Relaxed structures: R-3 Pd20Te7(01-12) on Pmn21 Cu2MgSiS4(010)

1 cell of Pd20Te7(01-12) on 2 of Cu2MgSiS4(010), with [01-1-1] along [100]; the film is strained by +3.6% and −4.0% in the plane and +0.4% along its normal. The learned potential PET-MAD placed the film on the substrate, for up to three pairs of terminations. DFT then relaxed up to 6 Å on each side of the interface, with the rest of the substrate held and the rest of the film rigid, and the same atoms of each slab alone.

The interface (24 Cu, 12 Mg, 60 Pd, 48 S, 12 Si and 21 Te atoms), relaxed in r2SCAN+rVV10:
177
Lattice="0 7.5068 0 -12.3078 0 0 0 0 46.08" pbc="T T F"
S -11.566 1.722 6.645
S -5.412 1.722 6.645
S -11.565 5.784 6.647
S -5.412 5.784 6.647
Cu -9.486 1.859 7.363
Cu -3.332 1.859 7.363
Cu -9.486 5.642 7.368
Cu -3.332 5.642 7.368
S -8.265 7.505 7.553
S -2.111 7.505 7.553
Si -12.256 0 7.681
Si -6.102 0 7.681
Mg -12.175 3.753 7.877
Mg -6.021 3.753 7.877
S -8.511 3.752 8.03
S -2.358 3.752 8.03
S -11.631 0.004 9.758
S -5.477 0.004 9.758
Mg -9.168 0.002 9.856
Mg -3.014 0.002 9.856
Si -9.186 3.755 10.068
Si -3.032 3.755 10.068
S -11.319 3.755 10.171
S -5.166 3.755 10.171
Cu -12.298 1.832 10.936
Cu -6.144 1.832 10.936
Cu -12.299 5.68 10.934
Cu -6.145 5.68 10.934
S -8.417 2.024 11.062
S -2.263 2.024 11.062
S -8.418 5.487 11.061
S -2.264 5.487 11.061
S -11.506 1.72 13.107
S -5.353 1.72 13.107
S -11.506 5.787 13.107
S -5.353 5.787 13.107
Cu -9.239 1.895 13.209
Cu -3.085 1.895 13.209
Cu -9.239 5.612 13.209
Cu -3.085 5.612 13.209
S -8.243 0 14.023
S -2.09 0 14.023
Si -12.261 0 14.13
Si -6.107 0 14.13
Mg -12.248 3.753 14.274
Mg -6.094 3.753 14.274
S -8.546 3.753 14.369
S -2.392 3.753 14.369
S -11.623 0 16.17
S -5.469 0 16.17
Mg -9.171 0 16.265
Mg -3.017 0 16.265
Si -9.184 3.753 16.409
Si -3.03 3.753 16.409
S -11.32 3.753 16.516
S -5.167 3.753 16.516
Cu -6.162 1.858 17.33
Cu -0.008 1.858 17.33
Cu -6.162 5.648 17.33
Cu -0.008 5.648 17.33
S -8.43 2.034 17.433
S -2.276 2.034 17.433
S -8.43 5.473 17.433
S -2.276 5.473 17.433
S -5.4 1.724 19.505
S -11.51 1.752 19.475
Cu -3.146 1.802 19.536
S -11.501 5.78 19.487
S -5.373 5.782 19.527
Cu -9.239 1.881 19.583
Cu -9.235 5.597 19.591
Cu -3.101 5.578 19.585
S -8.27 7.495 20.417
S -2.093 7.477 20.353
Si -12.267 0.017 20.465
Si -6.13 0.004 20.558
Mg -0.028 3.771 20.649
S -8.521 3.736 20.73
S -2.479 3.655 20.669
Mg -6.058 3.753 20.765
S -11.572 0.068 22.501
S -5.521 0.138 22.605
Mg -3.09 7.472 22.575
Mg -9.108 0.145 22.686
Si -3.005 3.742 22.741
Si -9.097 3.756 22.783
S -11.257 3.59 22.878
S -5.132 3.839 23.065
Cu -12.181 5.589 23.292
S -2.074 5.454 23.509
S -2.346 1.978 23.792
S -8.487 5.543 23.752
Cu -6.178 5.824 23.787
Cu -0.106 1.698 23.932
S -8.252 2.136 23.887
Cu -5.983 2.136 24.541
Pd -11.794 3.894 25.26
Pd -4.93 4.45 25.682
Te -10.947 0.363 25.859
Pd -3.647 1.88 25.858
Pd -9.678 5.465 25.947
Pd -9.355 2.526 25.986
Te -3.315 6.608 26.131
Pd -5.818 7.439 26.07
Pd -0.852 1.734 26.563
Te -7.189 5.239 26.789
Pd -0.661 6.421 26.778
Pd -6.758 2.585 27.017
Pd -2.336 4.162 26.996
Pd -8.434 0.107 27.24
Te -12.013 4.064 27.748
Pd -10.776 1.657 28.22
Te -4.215 2.799 28.23
Pd -2.837 0.436 28.295
Pd -4.49 5.52 28.312
Pd -9.046 3.975 28.371
Pd -10.684 6.288 28.546
Pd -5.724 0.682 28.739
Pd -7.209 5.941 29.248
Te -8.262 1.643 29.301
Pd -1.512 2.714 29.343
Pd -1.698 5.537 29.387
Te -0.399 0.33 29.54
Pd -6.269 3.344 29.914
Pd -11.144 3.607 30.317
Te -4.749 6.728 30.675
Pd -3.609 1.565 30.838
Pd -3.803 4.322 30.919
Te -9.269 5.479 30.885
Pd -10.406 0.959 30.972
Pd -11.92 6.132 31.347
Pd -6.945 0.754 31.445
Pd -8.547 3.063 31.726
Te -1.192 4.047 31.686
Pd -0.898 1.402 31.909
Pd -6.725 5.428 31.91
Pd -2.419 6.493 32.066
Te -5.707 2.941 32.567
Pd -8.994 6.902 33.058
Pd -4.693 0.457 33.22
Pd -10.514 4.485 33.22
Te -10.228 1.84 33.443
Pd -2.871 2.825 33.404
Pd -4.47 5.132 33.682
Pd -11.805 7.262 33.78
Te -2.148 0.407 34.245
Pd -7.622 1.568 34.213
Pd -1.015 4.931 34.158
Pd -7.809 4.322 34.292
Te -6.656 6.673 34.416
Pd -0.121 2.275 35.012
Pd -5.092 2.506 35.173
Te -10.969 5.566 35.574
Pd -9.764 0.382 35.723
Pd -9.859 3.163 35.812
Te -3.143 4.441 35.857
Pd -4.25 7.402 36.069
Pd -5.818 5.119 36.291
Pd -0.729 7.152 36.322
Pd -2.486 1.97 36.45
Te -7.254 2.926 36.726
Pd -7.039 0.307 36.782
Pd -8.654 5.53 36.828
Pd -0.592 4.36 36.883
Te -11.748 1.954 37.783
Pd -4.639 3.353 37.983
Pd -2.864 5.778 38.05
Pd -9.094 1.696 38.149
Pd -10.869 6.942 38.272
Pd -10.492 4.173 38.495
Te -3.852 0.876 38.6
Pd -5.549 6.39 38.654
Pd -1.276 0.401 38.869
Pd -1.979 3.138 38.904
Pd -7.318 4.28 38.872
Te -8.203 6.833 39.107
Te -0.508 5.396 39.45

The strained slab of R-3 Pd20Te7(01-12) alone (60 Pd and 21 Te atoms), relaxed in r2SCAN+rVV10:
81
Lattice="0 7.5068 0 -12.3078 0 0 0 0 28" pbc="T T F"
Pd -11.862 3.43 6.85
Te -11.108 0.671 7.307
Te -3.48 6.541 7.72
Pd -9.408 2.763 7.819
Pd -10.344 5.584 7.773
Pd -4.151 1.72 7.904
Pd -5.199 4.341 7.857
Te -7.762 5.005 8.156
Pd -6.063 7.097 8.181
Pd -1.086 1.753 8.368
Pd -0.663 6.526 8.55
Pd -2.422 4.23 8.611
Pd -6.895 2.314 8.738
Pd -8.768 0.105 8.763
Te -12.107 4.1 9.267
Pd -10.903 1.648 9.909
Pd -2.839 0.332 9.953
Te -4.135 2.948 10.121
Pd -4.524 5.588 10.172
Pd -8.952 3.933 10.323
Pd -10.662 6.281 10.464
Pd -5.59 0.812 10.578
Pd -7.319 6.122 10.739
Te -8.282 1.462 10.941
Pd -1.544 2.7 11.033
Pd -1.692 5.494 11.08
Te -0.446 0.305 11.22
Pd -6.344 3.467 11.579
Pd -11.22 3.581 11.982
Pd -3.61 1.568 12.534
Te -4.758 6.747 12.463
Pd -3.803 4.324 12.614
Te -9.27 5.482 12.58
Pd -10.407 0.961 12.667
Pd -11.921 6.134 13.042
Pd -6.946 0.756 13.14
Pd -8.548 3.066 13.421
Te -1.193 4.05 13.38
Pd -0.899 1.405 13.604
Pd -6.726 5.431 13.605
Pd -2.42 6.496 13.761
Te -5.707 2.944 14.262
Pd -8.995 6.905 14.753
Pd -4.694 0.459 14.915
Pd -10.515 4.487 14.915
Te -10.229 1.843 15.138
Pd -2.872 2.828 15.099
Pd -4.471 5.135 15.377
Pd -11.806 7.264 15.475
Te -2.149 0.41 15.94
Pd -7.623 1.571 15.908
Pd -1.016 4.934 15.853
Pd -7.81 4.325 15.987
Te -6.657 6.676 16.111
Pd -0.122 2.278 16.707
Pd -5.093 2.509 16.868
Te -10.97 5.569 17.269
Pd -9.765 0.385 17.418
Pd -9.86 3.166 17.506
Te -3.144 4.444 17.552
Pd -4.251 7.404 17.765
Pd -5.819 5.122 17.986
Pd -0.73 7.155 18.017
Pd -2.487 1.973 18.145
Te -7.255 2.929 18.421
Pd -7.04 0.309 18.477
Pd -8.655 5.533 18.523
Pd -0.593 4.362 18.578
Te -11.749 1.957 19.478
Pd -4.64 3.356 19.678
Pd -2.865 5.781 19.745
Pd -9.095 1.699 19.844
Pd -10.87 6.945 19.967
Pd -10.493 4.176 20.19
Te -3.853 0.879 20.295
Pd -5.55 6.393 20.349
Pd -1.277 0.404 20.564
Pd -1.98 3.141 20.599
Pd -7.319 4.283 20.567
Te -8.204 6.836 20.802
Te -0.509 5.399 21.145

The interface (24 Cu, 12 Mg, 60 Pd, 48 S, 12 Si and 21 Te atoms), relaxed in r2SCAN+rVV10:
177
Lattice="0 7.5068 0 -12.3078 0 0 0 0 46.08" pbc="T T F"
S -11.566 1.722 6.688
S -5.412 1.722 6.688
S -11.565 5.784 6.69
S -5.412 5.784 6.69
Cu -9.486 1.859 7.406
Cu -3.332 1.859 7.406
Cu -9.486 5.642 7.411
Cu -3.332 5.642 7.411
S -8.265 7.505 7.596
S -2.111 7.505 7.596
Si -12.256 0 7.724
Si -6.102 0 7.724
Mg -12.175 3.753 7.92
Mg -6.021 3.753 7.92
S -8.511 3.752 8.073
S -2.358 3.752 8.073
S -11.631 0.004 9.801
S -5.477 0.004 9.801
Mg -9.168 0.002 9.9
Mg -3.014 0.002 9.9
Si -9.186 3.755 10.111
Si -3.032 3.755 10.111
S -11.319 3.755 10.214
S -5.166 3.755 10.214
Cu -12.298 1.832 10.979
Cu -6.144 1.832 10.979
Cu -12.299 5.68 10.977
Cu -6.145 5.68 10.977
S -8.417 2.024 11.106
S -2.263 2.024 11.106
S -8.418 5.487 11.104
S -2.264 5.487 11.104
S -11.506 1.72 13.15
S -5.353 1.72 13.15
S -11.506 5.787 13.15
S -5.353 5.787 13.15
Cu -9.239 1.895 13.252
Cu -3.085 1.895 13.252
Cu -9.239 5.612 13.252
Cu -3.085 5.612 13.252
S -8.243 0 14.066
S -2.09 0 14.066
Si -12.261 0 14.173
Si -6.107 0 14.173
Mg -12.248 3.753 14.317
Mg -6.094 3.753 14.317
S -8.546 3.753 14.412
S -2.392 3.753 14.412
S -11.623 0 16.213
S -5.469 0 16.213
Mg -9.171 0 16.308
Mg -3.017 0 16.308
Si -9.184 3.753 16.452
Si -3.03 3.753 16.452
S -11.32 3.753 16.559
S -5.167 3.753 16.559
Cu -6.162 1.858 17.373
Cu -0.008 1.858 17.373
Cu -6.162 5.648 17.373
Cu -0.008 5.648 17.373
S -8.43 2.034 17.476
S -2.276 2.034 17.476
S -8.43 5.473 17.476
S -2.276 5.473 17.476
S -5.366 1.71 19.534
S -5.363 5.748 19.519
S -11.529 1.743 19.556
Cu -3.105 1.841 19.61
Cu -9.257 1.927 19.629
Cu -3.086 5.577 19.636
Cu -9.278 5.691 19.596
S -11.537 5.814 19.551
S -8.27 0.037 20.437
Si -6.132 7.477 20.521
S -2.117 7.481 20.46
Si -12.288 0.025 20.592
Mg -6.146 3.733 20.718
Mg -12.268 3.779 20.73
S -8.593 3.831 20.718
S -2.421 3.687 20.779
S -5.486 7.355 22.545
Mg -3.063 0.005 22.7
S -11.662 0.062 22.656
Mg -9.178 0.127 22.708
Si -3.022 3.665 22.829
Si -9.12 3.928 22.788
S -5.166 3.713 22.999
S -11.288 3.889 22.977
Cu -6.095 1.765 23.567
S -8.296 2.209 23.727
Cu -0.002 2.037 23.823
S -2.345 5.439 23.759
S -8.424 5.61 23.844
S -2.271 1.983 23.927
Cu -0.072 5.674 23.86
Cu -6.165 5.47 24.155
Pd -3.972 5.9 25.596
Pd -5.278 3.324 25.654
Te -10.527 1.534 25.836
Te -5.828 0.389 25.884
Pd -11.89 3.874 25.872
Pd -3.276 1.325 26.059
Pd -11.358 6.571 26.153
Pd -8.222 3.093 26.363
Te -1.639 6.59 26.679
Pd -6.692 5.534 26.818
Pd -8.415 0.288 26.945
Pd -2.177 3.942 26.993
Pd -0.555 1.44 27.087
Te -9.348 5.28 27.405
Pd -6.132 1.806 28.036
Pd -10.514 2.927 28.123
Te -4.827 4.17 28.091
Pd -4.553 6.904 28.165
Pd -0.064 5.24 28.438
Pd -10.715 0.144 28.68
Pd -3.332 2.08 28.691
Pd -1.834 7.341 29.148
Te -0.74 2.871 29.231
Pd -7.468 4.002 29.162
Pd -7.25 6.822 29.305
Te -8.538 1.611 29.421
Pd -2.729 4.671 29.816
Pd -10.047 4.952 30.001
Te -4.253 0.498 30.551
Pd -5.388 2.842 30.731
Pd -5.195 5.598 30.811
Te -12.036 6.756 30.777
Pd -10.899 2.235 30.864
Pd -9.385 7.409 31.239
Pd -2.052 2.031 31.337
Pd -0.45 4.34 31.618
Te -7.806 5.324 31.578
Pd -8.099 2.679 31.802
Pd -2.272 6.705 31.802
Pd -6.578 0.263 31.958
Te -3.291 4.218 32.459
Pd -0.003 0.672 32.951
Pd -4.304 1.734 33.112
Pd -10.791 5.762 33.112
Te -11.077 3.117 33.335
Pd -6.126 4.102 33.296
Pd -4.527 6.409 33.574
Pd -9.5 1.032 33.672
Te -6.849 1.684 34.137
Pd -1.375 2.845 34.105
Pd -7.982 6.208 34.051
Pd -1.188 5.599 34.184
Te -2.345 0.422 34.277
Pd -8.873 3.566 34.869
Pd -3.921 3.747 35.115
Te -10.372 6.869 35.463
Pd -11.548 1.684 35.622
Pd -11.432 4.46 35.735
Te -5.871 5.755 35.781
Pd -4.846 1.096 35.98
Pd -8.291 0.955 36.231
Pd -3.175 6.348 36.166
Pd -6.521 3.265 36.337
Pd -2.032 1.545 36.566
Te -1.691 4.198 36.564
Pd -8.485 5.637 36.764
Pd -0.357 6.838 36.777
Te -9.624 3.205 37.661
Pd -4.547 4.826 37.996
Pd -6.299 7.064 37.985
Pd -12.27 2.933 38.091
Pd -10.511 0.674 38.175
Pd -10.879 5.41 38.426
Pd -3.607 0.134 38.515
Te -5.288 2.203 38.518
Pd -1.822 5.52 38.741
Pd -7.867 1.65 38.841
Pd -2.727 2.881 38.846
Pd -7.198 4.369 38.801
Te -0.973 0.6 39.06
Te -8.609 6.638 39.403

The strained slab of R-3 Pd20Te7(01-12) alone (60 Pd and 21 Te atoms), relaxed in r2SCAN+rVV10:
81
Lattice="0 7.5068 0 -12.3078 0 0 0 0 28" pbc="T T F"
Te -10.256 1.845 7.011
Te -5.511 0.315 7.444
Pd -11.016 6.866 7.549
Pd -4.702 2.964 7.64
Pd -3.831 5.6 7.641
Pd -11.565 4.091 7.727
Te -1.261 6.25 7.917
Pd -2.917 0.83 7.951
Pd -8.154 3.175 8.093
Pd -8.405 0.364 8.338
Pd -6.64 5.591 8.403
Pd -0.252 1.399 8.518
Pd -1.989 3.629 8.462
Te -9.316 5.36 8.89
Pd -6.229 1.688 9.591
Pd -10.397 2.74 9.73
Te -4.906 4.259 9.831
Pd -4.552 6.925 9.918
Pd -0.15 5.225 10.12
Pd -10.65 7.49 10.224
Pd -3.438 2.15 10.293
Pd -1.723 7.454 10.525
Te -0.719 2.735 10.706
Pd -7.451 3.998 10.757
Pd -7.33 6.795 10.839
Te -8.504 1.59 11.009
Pd -2.712 4.755 11.357
Pd -10.048 4.904 11.538
Te -4.251 0.55 12.201
Pd -5.407 2.871 12.288
Te -12.055 6.784 12.334
Pd -10.918 2.264 12.421
Pd -5.214 5.627 12.368
Pd -9.404 7.437 12.796
Pd -2.071 2.059 12.895
Te -7.824 5.352 13.135
Pd -0.469 4.368 13.175
Pd -8.118 2.707 13.359
Pd -2.291 6.733 13.359
Pd -6.597 0.291 13.516
Te -3.31 4.246 14.017
Pd -0.022 0.7 14.508
Pd -4.323 1.762 14.669
Pd -10.809 5.79 14.669
Te -11.096 3.146 14.892
Pd -6.145 4.13 14.854
Pd -4.546 6.437 15.131
Pd -9.519 1.06 15.229
Pd -8.001 6.237 15.608
Te -6.868 1.712 15.694
Pd -1.394 2.873 15.663
Pd -1.207 5.628 15.741
Te -2.364 0.45 15.834
Pd -8.892 3.594 16.426
Pd -3.94 3.775 16.672
Te -10.391 6.897 17.02
Pd -11.567 1.712 17.179
Pd -11.451 4.488 17.292
Te -5.89 5.783 17.338
Pd -4.865 1.124 17.537
Pd -3.194 6.376 17.723
Pd -8.31 0.983 17.789
Pd -6.54 3.293 17.894
Pd -2.051 1.573 18.124
Te -1.71 4.226 18.121
Pd -8.503 5.665 18.321
Pd -0.376 6.866 18.335
Te -9.643 3.233 19.219
Pd -6.318 7.092 19.542
Pd -12.289 2.961 19.648
Pd -4.566 4.854 19.553
Pd -10.53 0.703 19.732
Pd -10.898 5.438 19.983
Pd -3.626 0.162 20.072
Te -5.307 2.231 20.075
Pd -1.841 5.548 20.299
Pd -7.886 1.678 20.399
Pd -2.746 2.909 20.403
Pd -7.217 4.397 20.359
Te -0.992 0.629 20.618
Te -8.628 6.666 20.96

The interface (24 Cu, 12 Mg, 60 Pd, 48 S, 12 Si and 21 Te atoms), relaxed in r2SCAN+rVV10:
177
Lattice="0 7.5068 0 -12.3078 0 0 0 0 46.08" pbc="T T F"
S -11.566 1.722 6.503
S -5.412 1.722 6.503
S -11.565 5.784 6.505
S -5.412 5.784 6.505
Cu -9.486 1.859 7.221
Cu -3.332 1.859 7.221
Cu -9.486 5.642 7.226
Cu -3.332 5.642 7.226
S -8.265 7.505 7.411
S -2.111 7.505 7.411
Si -12.256 0 7.539
Si -6.102 0 7.539
Mg -12.175 3.753 7.735
Mg -6.021 3.753 7.735
S -8.511 3.752 7.887
S -2.358 3.752 7.887
S -11.631 0.004 9.615
S -5.477 0.004 9.615
Mg -9.168 0.002 9.714
Mg -3.014 0.002 9.714
Si -9.186 3.755 9.926
Si -3.032 3.755 9.926
S -11.319 3.755 10.029
S -5.166 3.755 10.029
Cu -12.298 1.832 10.794
Cu -6.144 1.832 10.794
Cu -12.299 5.68 10.791
Cu -6.145 5.68 10.791
S -8.417 2.024 10.92
S -2.263 2.024 10.92
S -8.418 5.487 10.919
S -2.264 5.487 10.919
S -11.506 1.72 12.964
S -5.353 1.72 12.964
S -11.506 5.787 12.964
S -5.353 5.787 12.964
Cu -9.239 1.895 13.067
Cu -3.085 1.895 13.067
Cu -9.239 5.612 13.067
Cu -3.085 5.612 13.067
S -8.243 0 13.881
S -2.09 0 13.881
Si -12.261 0 13.988
Si -6.107 0 13.988
Mg -12.248 3.753 14.132
Mg -6.094 3.753 14.132
S -8.546 3.753 14.227
S -2.392 3.753 14.227
S -11.623 0 16.028
S -5.469 0 16.028
Mg -9.171 0 16.123
Mg -3.017 0 16.123
Si -9.184 3.753 16.267
Si -3.03 3.753 16.267
S -11.32 3.753 16.373
S -5.167 3.753 16.373
Cu -6.162 1.858 17.188
Cu -0.008 1.858 17.188
Cu -6.162 5.648 17.188
Cu -0.008 5.648 17.188
S -8.43 2.034 17.29
S -2.276 2.034 17.29
S -8.43 5.473 17.29
S -2.276 5.473 17.29
S -11.538 1.728 19.365
Cu -9.275 1.848 19.422
S -5.379 1.756 19.361
Cu -3.107 1.927 19.442
Cu -9.248 5.582 19.449
Cu -3.121 5.683 19.415
S -11.529 5.752 19.35
S -5.381 5.813 19.359
S -2.118 0.037 20.252
Si -12.289 7.486 20.347
S -8.275 7.489 20.258
Si -6.139 0.031 20.377
Mg -6.168 3.788 20.524
S -2.424 3.823 20.529
Mg -12.281 3.746 20.604
S -8.626 3.691 20.611
S -5.511 0.075 22.434
S -11.635 7.41 22.378
Mg -3.037 0.18 22.508
Mg -9.193 7.499 22.507
Si -2.994 3.93 22.583
Si -9.183 3.736 22.682
S -5.156 3.829 22.76
S -11.331 3.813 22.918
Cu -12.274 1.825 23.385
Cu -6.202 5.657 23.509
Cu -6.223 1.997 23.617
S -2.178 2.243 23.584
S -8.441 5.464 23.604
S -2.345 5.639 23.618
S -8.484 2.002 23.745
Cu -0.088 5.594 23.949
Pd -11.552 3.384 25.457
Te -4.531 1.455 25.649
Pd -5.8 3.865 25.618
Te -12.157 0.333 25.677
Pd -9.639 1.336 25.783
Pd -5.586 6.575 25.938
Pd -2.206 3.098 26.159
Te -8.205 6.621 26.524
Pd -0.709 5.533 26.632
Pd -8.453 3.944 26.705
Pd -2.371 0.298 26.76
Pd -6.929 1.448 26.806
Te -3.451 5.296 26.996
Pd -0.112 1.844 27.776
Pd -10.74 6.953 27.82
Pd -4.506 2.939 27.879
Te -11.146 4.218 27.901
Pd -6.454 5.25 28.206
Pd -4.732 0.176 28.403
Pd -9.633 2.118 28.44
Pd -1.476 4.016 28.93
Te -7.025 2.855 28.981
Pd -8.08 7.43 28.963
Pd -1.152 6.873 29.083
Te -2.527 1.628 29.171
Pd -9.021 4.711 29.551
Pd -4.01 5.054 29.607
Te -10.564 0.507 30.316
Pd -11.675 2.85 30.478
Te -5.989 6.763 30.545
Pd -4.835 2.377 30.611
Pd -11.497 5.579 30.561
Pd -3.393 7.445 30.99
Pd -8.368 2.067 31.089
Te -1.813 5.36 31.329
Pd -6.766 4.377 31.369
Pd -2.107 2.715 31.553
Pd -8.588 6.741 31.553
Pd -0.586 0.3 31.71
Te -9.607 4.255 32.211
Pd -6.319 0.709 32.702
Pd -10.62 1.77 32.863
Pd -4.799 5.798 32.864
Pd -0.134 4.139 33.048
Te -5.085 3.154 33.086
Pd -10.843 6.446 33.325
Pd -3.508 1.068 33.423
Pd -1.99 6.245 33.802
Te -0.857 1.721 33.888
Pd -7.691 2.882 33.857
Pd -7.504 5.636 33.935
Te -8.669 0.46 34.134
Pd -2.813 3.634 34.449
Pd -10.256 3.785 34.874
Te -4.357 6.882 35.219
Pd -5.545 1.719 35.395
Pd -5.423 4.494 35.475
Te -12.192 5.731 35.536
Pd -11.145 1.17 35.752
Pd -9.53 6.374 35.948
Pd -2.29 0.912 35.999
Pd -0.596 3.269 36.151
Te -8.003 4.253 36.313
Pd -8.341 1.632 36.387
Pd -6.697 6.908 36.485
Pd -2.508 5.55 36.578
Te -3.693 3.096 37.163
Pd -0.307 7.09 37.711
Pd -10.809 4.832 37.767
Pd -6.284 3.049 37.933
Pd -4.584 0.773 38.097
Pd -5.016 5.565 38.188
Pd -9.911 0.143 38.301
Te -11.603 2.209 38.303
Pd -8.058 5.53 38.51
Pd -1.881 1.666 38.628
Pd -9.042 2.896 38.687
Pd -1.029 4.437 38.686
Te -7.289 0.636 38.83
Te -2.649 6.583 39.159
Pd -3.538 3.753 39.594

The strained slab of R-3 Pd20Te7(01-12) alone (60 Pd and 21 Te atoms), relaxed in r2SCAN+rVV10:
81
Lattice="0 7.5068 0 -12.3078 0 0 0 0 28" pbc="T T F"
Te -4.393 1.855 6.837
Te -12.109 0.432 7.234
Pd -11.383 3.043 7.386
Pd -5.813 4.104 7.446
Pd -5.171 6.874 7.433
Pd -9.499 0.93 7.679
Te -7.757 6.434 7.729
Pd -2.124 3.144 7.839
Pd -2.465 0.367 8.1
Pd -0.682 5.588 8.167
Pd -6.769 1.469 8.27
Pd -8.499 3.884 8.314
Te -3.354 5.329 8.515
Pd -4.479 2.865 9.409
Pd -0.236 1.718 9.484
Te -11.169 4.314 9.565
Pd -10.957 6.925 9.56
Pd -6.464 5.299 9.851
Pd -4.734 0.166 10.004
Pd -9.748 2.177 10.046
Pd -8.16 7.43 10.268
Te -7.051 2.827 10.464
Pd -1.402 4.053 10.526
Pd -1.369 6.855 10.601
Te -2.581 1.678 10.736
Pd -9.029 4.784 11.129
Pd -3.973 5.057 11.133
Te -10.567 0.566 11.912
Pd -11.699 2.907 12.076
Pd -11.543 5.65 12.134
Te -6.061 6.823 12.078
Pd -4.893 2.429 12.151
Pd -3.416 0.001 12.535
Pd -8.391 2.13 12.634
Pd -6.789 4.439 12.914
Te -1.837 5.423 12.874
Pd -2.13 2.778 13.098
Pd -8.611 6.804 13.098
Pd -0.609 0.363 13.255
Te -9.63 4.317 13.756
Pd -6.342 0.771 14.247
Pd -10.643 1.833 14.408
Pd -4.822 5.861 14.408
Te -5.108 3.217 14.631
Pd -0.157 4.201 14.592
Pd -10.866 6.508 14.87
Pd -3.531 1.131 14.968
Pd -2.014 6.308 15.347
Te -0.88 1.783 15.433
Pd -7.714 2.944 15.401
Pd -7.527 5.699 15.48
Te -8.692 0.522 15.679
Pd -2.836 3.697 15.994
Pd -10.279 3.847 16.419
Te -4.38 6.944 16.764
Pd -5.568 1.781 16.94
Pd -5.447 4.557 17.02
Te -12.215 5.794 17.081
Pd -11.168 1.233 17.297
Pd -2.313 0.975 17.544
Pd -9.553 6.437 17.493
Pd -0.619 3.331 17.696
Pd -8.364 1.695 17.931
Te -8.026 4.315 17.858
Pd -6.719 6.97 18.03
Pd -2.531 5.613 18.123
Te -3.716 3.159 18.707
Pd -10.831 4.894 19.311
Pd -0.33 7.152 19.256
Pd -6.307 3.112 19.477
Pd -4.607 0.836 19.642
Pd -5.039 5.628 19.733
Pd -9.934 0.206 19.846
Te -11.626 2.272 19.848
Pd -8.081 5.593 20.055
Pd -1.904 1.729 20.173
Pd -9.065 2.959 20.232
Pd -1.052 4.499 20.231
Te -7.312 0.699 20.375
Te -2.672 6.646 20.704
Pd -3.561 3.816 21.139
